Relaxed structures: P4/nmm LaOF(101) on I41/amd CaCrO4(100)

3 cells of LaOF(101) on 2 of CaCrO4(100), with [10-1] along [010]; the film is strained by +2.8% and +2.0% in the plane and −2.2% along its normal. The learned potential PET-MAD placed the film on the substrate, for up to three pairs of terminations. DFT then relaxed up to 6 Å on each side of the interface, with the rest of the substrate held and the rest of the film rigid, and the same atoms of each slab alone.

The interface (20 Ca, 20 Cr, 36 F, 36 La and 116 O atoms), relaxed in r2SCAN+rVV10:
228
Lattice="0 7.2173 0 -12.5123 0 0 0 0 50.4" pbc="T T F"
O -9.941 3.602 7.152
O -3.684 3.602 7.152
O -10.39 7.202 7.151
O -4.134 7.202 7.151
O -8.338 1.289 8.326
O -2.082 1.289 8.326
O -11.992 2.297 8.329
O -5.735 2.297 8.329
O -11.995 4.896 8.339
O -5.739 4.896 8.339
O -8.335 5.907 8.342
O -2.079 5.907 8.342
Cr -10.974 3.598 8.382
Cr -4.718 3.598 8.382
Cr -9.357 7.206 8.381
Cr -3.1 7.206 8.381
Ca -7.874 3.598 8.502
Ca -1.618 3.598 8.502
Ca -12.459 7.207 8.501
Ca -6.203 7.207 8.501
O -10.006 3.594 9.721
O -3.75 3.594 9.721
O -10.325 7.212 9.721
O -4.069 7.212 9.721
O -6.808 0.003 10.73
O -0.552 0.003 10.73
O -7.263 3.6 10.73
O -1.007 3.6 10.73
O -8.81 1.297 12.033
O -2.554 1.297 12.033
O -11.522 2.306 12.04
O -5.266 2.306 12.04
Ca -9.397 3.607 12.009
Cr -6.262 3.605 12.03
Ca -3.14 3.607 12.009
Cr -0.006 3.605 12.03
O -11.525 4.906 12.03
O -5.269 4.906 12.03
O -8.805 5.914 12.029
O -2.548 5.914 12.029
Ca -10.934 7.215 12.007
Cr -7.812 7.216 12.029
Ca -4.678 7.215 12.007
Cr -1.556 7.216 12.029
O -6.811 0 13.323
O -0.554 0 13.323
O -7.266 3.609 13.323
O -1.01 3.609 13.323
O -10.394 0 14.313
O -4.138 0 14.313
O -9.939 3.609 14.313
O -3.683 3.609 14.313
Cr -9.384 0 15.622
Ca -6.256 0 15.622
Cr -3.128 0 15.622
Ca 0 0 15.622
O -8.375 1.309 15.622
O -2.119 1.309 15.622
O -11.958 2.299 15.622
O -5.702 2.299 15.622
Cr -10.948 3.609 15.622
Ca -7.82 3.609 15.622
Cr -4.692 3.609 15.622
Ca -1.564 3.609 15.622
O -11.958 4.918 15.622
O -5.702 4.918 15.622
O -8.375 5.908 15.622
O -2.119 5.908 15.622
O -10.394 0 16.932
O -4.138 0 16.932
O -9.939 3.609 16.932
O -3.683 3.609 16.932
O -6.811 0 17.921
O -0.554 0 17.921
O -7.266 3.609 17.921
O -1.01 3.609 17.921
Ca -10.973 0.014 19.221
Cr -1.565 0.03 19.219
O -8.821 1.277 19.233
O -2.568 1.324 19.157
O -5.282 2.286 19.217
Ca -9.405 3.6 19.227
Cr -6.28 3.583 19.231
Cr -0.02 3.635 19.227
O -11.536 4.932 19.188
O -8.821 5.894 19.157
O -2.56 5.937 19.248
Cr -7.829 7.19 19.197
Ca -4.688 7.203 19.193
O -11.527 2.335 19.26
Ca -3.146 3.614 19.259
O -5.271 4.881 19.275
O -0.589 0.09 20.532
O -7.298 3.547 20.516
O -1.024 3.675 20.526
O -6.808 7.139 20.482
O -4.041 0.201 21.45
O -10.048 3.83 21.509
O -10.344 6.993 21.47
O -3.696 3.359 21.618
O -8.332 1.251 22.496
O -5.756 4.798 22.542
O -12.068 2.393 22.637
O -2.03 5.96 22.648
Ca -6.257 7.145 22.664
Cr -9.326 7.19 22.736
Cr -10.982 3.61 22.83
Cr -3.151 7.153 22.799
Cr -4.752 3.549 22.866
Ca -7.831 3.552 22.856
Ca -1.633 3.644 22.859
Ca -12.478 0.094 22.971
O -8.327 5.888 23.007
O -5.715 2.213 23.132
O -11.873 4.944 23.23
O -2.309 1.281 23.314
O -4.268 6.712 23.893
O -10.314 0.2 24.002
O -9.918 3.228 24.01
O -3.853 3.877 24.177
F -7.021 3.964 24.97
F -1.316 3.836 25.074
O -0.108 0.475 25.221
O -8.143 0.714 25.558
O -4.098 0.844 25.999
La -1.954 1.573 26.137
La -10.266 1.675 26.143
La -6.203 1.714 26.247
F -10.385 4.177 26.343
La -12.388 5.593 26.328
La -8.337 5.681 26.343
La -4.117 5.742 26.368
O -6.214 6.521 27.006
O -1.979 6.501 26.995
O -10.401 6.796 27.045
F -4.312 3.348 27.062
F -12.477 2.748 27.165
F -8.173 3.002 27.179
F -2.099 1.821 28.642
F -6.168 1.806 28.707
F -10.317 1.864 28.711
O -12.432 5.473 28.68
O -8.313 5.528 28.689
O -4.098 5.553 28.749
La -10.373 6.524 29.409
La -6.199 6.5 29.407
La -2.022 6.496 29.402
La -12.43 3.254 29.594
La -8.303 3.273 29.605
La -4.111 3.276 29.591
F -12.454 0.692 30.297
F -8.283 0.692 30.297
F -4.112 0.692 30.297
O -10.367 4.282 30.299
O -6.197 4.282 30.299
O -2.026 4.282 30.299
O -12.453 3.12 31.964
O -8.282 3.12 31.964
O -4.111 3.12 31.964
F -10.368 6.708 31.967
F -6.197 6.708 31.967
F -2.026 6.708 31.967
La -10.367 4.137 32.66
La -6.197 4.137 32.66
La -2.026 4.137 32.66
La -12.453 0.891 32.855
La -8.282 0.891 32.855
La -4.112 0.891 32.855
F -12.454 5.536 33.55
F -8.283 5.536 33.55
F -4.112 5.536 33.55
O -10.367 1.908 33.551
O -6.197 1.908 33.551
O -2.026 1.908 33.551
O -12.453 0.746 35.216
O -8.282 0.746 35.216
O -4.111 0.746 35.216
F -10.368 4.333 35.219
F -6.197 4.333 35.219
F -2.026 4.333 35.219
La -10.367 1.763 35.912
La -6.197 1.763 35.912
La -2.026 1.763 35.912
La -12.453 5.734 36.107
La -8.282 5.734 36.107
La -4.112 5.734 36.107
F -12.454 3.162 36.802
F -8.283 3.162 36.802
F -4.112 3.162 36.802
O -10.367 6.751 36.804
O -6.197 6.751 36.804
O -2.026 6.751 36.804
F -10.368 1.959 38.472
F -6.197 1.959 38.472
F -2.026 1.959 38.472
O -12.453 5.589 38.469
O -8.282 5.589 38.469
O -4.111 5.589 38.469
La -10.37 6.595 39.175
La -6.199 6.595 39.175
La -2.028 6.595 39.175
La -12.455 3.364 39.36
La -8.284 3.364 39.36
La -4.113 3.364 39.36
F -12.451 0.797 40.1
F -8.281 0.797 40.1
F -4.11 0.797 40.1
O -10.368 4.364 40.073
O -6.197 4.364 40.073
O -2.026 4.364 40.073
O -12.451 3.188 41.686
O -8.28 3.188 41.686
O -4.11 3.188 41.686
F -10.365 6.816 41.66
F -6.195 6.816 41.66
F -2.024 6.816 41.66
La -10.369 4.211 42.422
La -6.198 4.211 42.422
La -2.027 4.211 42.422
La -12.452 1.037 42.601
La -8.281 1.037 42.601
La -4.11 1.037 42.601
O -10.367 2.006 43.23
O -6.196 2.006 43.23
O -2.025 2.006 43.23
F -12.447 5.617 43.258
F -8.277 5.617 43.258
F -4.106 5.617 43.258

The strained slab of P4/nmm LaOF(101) alone (36 F, 36 La and 36 O atoms), relaxed in r2SCAN+rVV10:
108
Lattice="0 7.2173 0 -12.5123 0 0 0 0 32" pbc="T T F"
O -12.479 0.66 7.184
O -8.307 0.659 7.184
O -4.137 0.66 7.184
F -10.393 4.169 7.186
F -6.222 4.169 7.186
F -2.051 4.168 7.185
La -10.393 1.615 7.815
La -6.222 1.615 7.815
La -2.051 1.616 7.815
La -12.478 5.636 7.985
La -8.307 5.636 7.985
La -4.137 5.637 7.985
F -12.477 3.042 8.736
F -8.308 3.042 8.736
F -4.137 3.042 8.736
O -10.393 6.642 8.696
O -6.222 6.641 8.696
O -2.051 6.641 8.696
F -10.393 1.835 10.3
F -6.222 1.835 10.3
F -2.051 1.835 10.3
O -12.478 5.489 10.325
O -8.308 5.489 10.325
O -4.137 5.489 10.325
La -10.393 6.494 11.04
La -6.222 6.494 11.04
La -2.051 6.494 11.04
La -12.478 3.253 11.222
La -8.307 3.253 11.222
La -4.137 3.253 11.222
F -12.479 0.677 11.927
F -8.308 0.677 11.927
F -4.138 0.677 11.927
O -10.393 4.266 11.928
O -6.222 4.266 11.928
O -2.051 4.266 11.928
O -12.478 3.104 13.593
O -8.307 3.104 13.593
O -4.136 3.104 13.593
F -10.394 6.692 13.596
F -6.223 6.692 13.596
F -2.052 6.692 13.596
La -10.393 4.122 14.289
La -6.222 4.122 14.289
La -2.051 4.122 14.289
La -12.479 0.875 14.484
La -8.308 0.875 14.484
La -4.137 0.875 14.484
O -10.393 1.892 15.18
O -6.222 1.892 15.18
O -2.051 1.892 15.18
F -12.479 5.52 15.179
F -8.308 5.52 15.179
F -4.138 5.52 15.179
O -12.478 0.73 16.845
O -8.307 0.73 16.845
O -4.136 0.73 16.845
F -10.394 4.318 16.848
F -6.223 4.318 16.848
F -2.052 4.318 16.848
La -10.393 1.748 17.541
La -6.222 1.748 17.541
La -2.051 1.748 17.541
La -12.479 5.719 17.736
La -8.308 5.719 17.736
La -4.137 5.719 17.736
F -12.479 3.146 18.431
F -8.308 3.146 18.431
F -4.138 3.146 18.431
O -10.393 6.736 18.433
O -6.222 6.736 18.433
O -2.051 6.736 18.433
F -10.394 1.944 20.101
F -6.223 1.944 20.101
F -2.052 1.944 20.101
O -12.478 5.574 20.098
O -8.307 5.574 20.098
O -4.136 5.574 20.098
La -10.396 6.58 20.805
La -6.225 6.58 20.805
La -2.054 6.58 20.805
La -12.48 3.348 20.989
La -8.309 3.348 20.989
La -4.138 3.348 20.989
F -12.477 0.782 21.729
F -8.306 0.782 21.729
F -4.135 0.782 21.729
O -10.393 4.348 21.702
O -6.222 4.348 21.702
O -2.051 4.348 21.702
O -12.477 3.172 23.315
O -8.306 3.172 23.315
O -4.135 3.172 23.315
F -10.391 6.8 23.289
F -6.22 6.8 23.289
F -2.049 6.8 23.289
La -10.394 4.195 24.051
La -6.224 4.195 24.051
La -2.053 4.195 24.051
La -12.477 1.022 24.23
La -8.306 1.022 24.23
La -4.136 1.022 24.23
O -10.392 1.99 24.859
O -6.222 1.99 24.859
O -2.051 1.99 24.859
F -12.473 5.601 24.887
F -8.302 5.601 24.887
F -4.131 5.601 24.887
